Relaxed structures: Pm-3m SrTiO3(110) on Pnma LaScO3(100)

2 cells of SrTiO3(110) on 1 of LaScO3(100), with [1-10] along [001]; the film is strained by +3.6% and +2.8% in the plane and −1.7% along its normal. The learned potential PET-MAD placed the film on the substrate, for up to three pairs of terminations. DFT then relaxed up to 6 Å on each side of the interface, with the rest of the substrate held and the rest of the film rigid, and the same atoms of each slab alone.

The interface (14 La, 84 O, 14 Sc, 14 Sr and 14 Ti atoms), relaxed in r2SCAN+rVV10:
140
Lattice="5.6724 0 0 0 8.0829 0 0 0 51.84" pbc="T T F"
O 3.719 0.116 6.805
O 3.719 3.926 6.802
O 0.506 2.023 7.436
La 2.951 6.065 7.521
Sc 5.505 0.099 7.742
Sc 5.503 3.946 7.741
La 2.805 2.026 7.833
O 5.271 6.064 7.821
O 1.635 4.442 8.838
O 1.635 7.681 8.839
O 4.559 0.4 9.456
O 4.556 3.637 9.455
La 0.1 6.063 10.282
O 2.276 2.022 10.355
Sc 2.808 0.011 10.545
Sc 2.808 4.032 10.546
O 3.377 6.063 10.676
La 5.62 2.022 10.857
O 1.157 4.469 11.742
O 1.157 7.655 11.742
O 3.993 0.427 12.275
O 3.993 3.614 12.275
La 2.774 6.062 13.201
O 0.564 2.021 13.267
Sc 0 0 13.455
Sc 0 4.041 13.455
O 5.108 6.062 13.643
La 2.898 2.021 13.709
O 1.679 4.469 14.635
O 1.679 7.655 14.635
O 4.516 0.427 15.168
O 4.516 3.614 15.168
La 0.062 6.062 16.094
O 2.272 2.021 16.16
Sc 2.836 0 16.348
Sc 2.836 4.041 16.348
O 3.4 6.062 16.536
La 5.61 2.021 16.602
O 1.157 4.469 17.528
O 1.157 7.655 17.528
O 3.993 0.427 18.061
O 3.993 3.614 18.061
La 2.774 6.062 18.987
O 0.564 2.021 19.053
Sc 0 0 19.241
Sc 0 4.041 19.241
O 5.108 6.062 19.429
La 2.898 2.021 19.495
O 1.679 4.469 20.422
O 1.679 7.655 20.422
O 4.514 0.425 20.928
O 4.514 3.617 20.93
La 0.074 6.063 21.904
O 2.289 2.021 21.969
Sc 2.851 4.052 22.118
Sc 2.851 8.07 22.116
O 3.411 6.062 22.341
La 5.606 2.022 22.36
O 1.211 4.467 23.335
O 1.213 7.662 23.338
O 4.053 0.441 23.75
O 4.046 3.607 23.762
La 2.81 6.054 24.837
O 0.504 2.025 24.878
Sc 5.666 4.062 24.981
Sc 5.659 8.061 24.98
O 5.159 6.066 25.101
La 2.878 2.005 25.162
O 1.678 4.346 26.233
O 1.662 7.834 26.232
O 4.286 0.349 26.523
O 4.322 3.732 26.542
Sr 0.048 6.007 27.724
O 2.547 2.105 27.752
Ti 2.872 3.957 27.76
O 3.135 6.119 27.771
Ti 2.895 7.951 27.753
Sr 0.005 1.971 27.853
O 1.325 4.228 29.03
O 1.365 7.984 29.018
O 4.218 0.169 29.186
O 4.171 3.962 29.201
Sr 2.851 1.961 30.489
O 0.142 2.094 30.463
Ti 0.026 3.953 30.46
Sr 2.865 5.999 30.475
O 5.567 6.125 30.47
Ti 0.006 7.971 30.455
O 1.48 4.109 31.778
O 1.476 8.066 31.774
O 4.315 0.067 31.854
O 4.318 4.036 31.858
Ti 2.865 0.004 33.167
Sr 0.028 2.024 33.167
O 2.865 2.024 33.167
Ti 2.865 4.045 33.167
Sr 0.028 6.066 33.167
O 2.865 6.066 33.167
O 1.446 0.004 34.523
O 4.283 0.004 34.523
O 1.446 4.045 34.523
O 4.283 4.045 34.523
Ti 0.028 0.004 35.879
O 0.028 2.024 35.879
Sr 2.865 2.024 35.879
Ti 0.028 4.045 35.879
O 0.028 6.066 35.879
Sr 2.865 6.066 35.879
O 1.446 0.004 37.234
O 4.283 0.004 37.234
O 1.446 4.045 37.234
O 4.283 4.045 37.234
Ti 2.865 0.004 38.59
Sr 0.028 2.024 38.59
O 2.865 2.024 38.59
Ti 2.865 4.045 38.59
Sr 0.028 6.066 38.59
O 2.865 6.066 38.59
O 1.446 0.004 39.946
O 4.283 0.004 39.946
O 1.446 4.045 39.946
O 4.283 4.045 39.946
Sr 2.909 1.99 41.265
O 0.012 2.059 41.299
Ti 0.086 3.942 41.312
Sr 2.909 6.032 41.265
O 0.012 6.1 41.299
Ti 0.086 7.983 41.312
O 4.057 0 42.468
O 4.057 4.042 42.468
O 1.155 0.01 42.839
O 1.155 4.051 42.839
Sr 0.064 2.001 44.009
O 2.71 2.029 44.035
Ti 3.115 4.019 43.994
Sr 0.064 6.043 44.009
O 2.71 6.071 44.035
Ti 3.115 8.061 43.994
O 4.492 4.033 45.051
O 4.492 8.075 45.051

The strained slab of Pm-3m SrTiO3(110) alone (42 O, 14 Sr and 14 Ti atoms), relaxed in r2SCAN+rVV10:
70
Lattice="5.6724 0 0 0 8.0829 0 0 0 32" pbc="T T F"
O 4.402 0.001 6.848
O 4.402 4.043 6.848
Sr 5.655 2.036 7.847
Sr 5.655 6.078 7.847
Ti 3.037 0.034 7.923
O 2.666 2.001 7.894
Ti 3.037 4.075 7.923
O 2.666 6.043 7.895
O 1.077 4.028 8.984
O 1.077 8.069 8.984
O 3.99 0 9.452
O 3.99 4.04 9.451
Ti 0.054 0.095 10.546
Ti 0.054 4.137 10.546
Sr 2.87 2.048 10.62
O 5.645 1.979 10.561
O 5.644 6.021 10.56
Sr 2.871 6.09 10.62
O 1.481 4.035 11.826
O 1.482 8.076 11.826
O 4.309 4.024 12.001
O 4.309 8.066 12.001
Ti 2.869 0.003 13.275
Sr 0.033 2.023 13.275
O 2.869 2.023 13.275
Ti 2.869 4.044 13.275
Sr 0.033 6.065 13.275
O 2.869 6.065 13.275
O 1.451 0.003 14.631
O 4.287 0.003 14.631
O 1.451 4.044 14.631
O 4.287 4.044 14.631
Ti 0.033 0.003 15.987
O 0.033 2.023 15.987
Sr 2.869 2.023 15.987
Ti 0.033 4.044 15.987
O 0.033 6.065 15.987
Sr 2.869 6.065 15.987
O 1.451 0.003 17.342
O 4.287 0.003 17.342
O 1.451 4.044 17.342
O 4.287 4.044 17.342
Ti 2.869 0.003 18.698
Sr 0.033 2.023 18.698
O 2.869 2.023 18.698
Ti 2.869 4.044 18.698
Sr 0.033 6.065 18.698
O 2.869 6.065 18.698
O 1.451 0.003 20.054
O 4.287 0.003 20.054
O 1.451 4.044 20.054
O 4.287 4.044 20.054
Sr 2.914 1.989 21.373
O 0.017 2.058 21.407
Ti 0.091 3.941 21.42
Sr 2.914 6.031 21.373
O 0.017 6.099 21.407
Ti 0.091 7.982 21.42
O 4.062 4.04 22.576
O 4.062 8.082 22.576
O 1.159 0.009 22.947
O 1.159 4.05 22.947
Sr 0.069 2 24.117
O 2.715 2.028 24.143
Ti 3.119 4.018 24.102
Sr 0.069 6.041 24.117
O 2.715 6.069 24.143
Ti 3.119 8.06 24.102
O 4.497 4.032 25.159
O 4.497 8.074 25.159
